Relaxed crystal structures

Sc3SbSe2 (R-3m), relaxed in r2SCAN:
{"group": "R-3m", "cell": {"a": 3.951, "c": 29.819}, "sites": [["Sc", "3a", 0, 0, 0], ["Sc", "6c", 0, 0, 0.1087], ["Sb", "3b", 0, 0, 0.5], ["Se", "6c", 0, 0, 0.28]]}
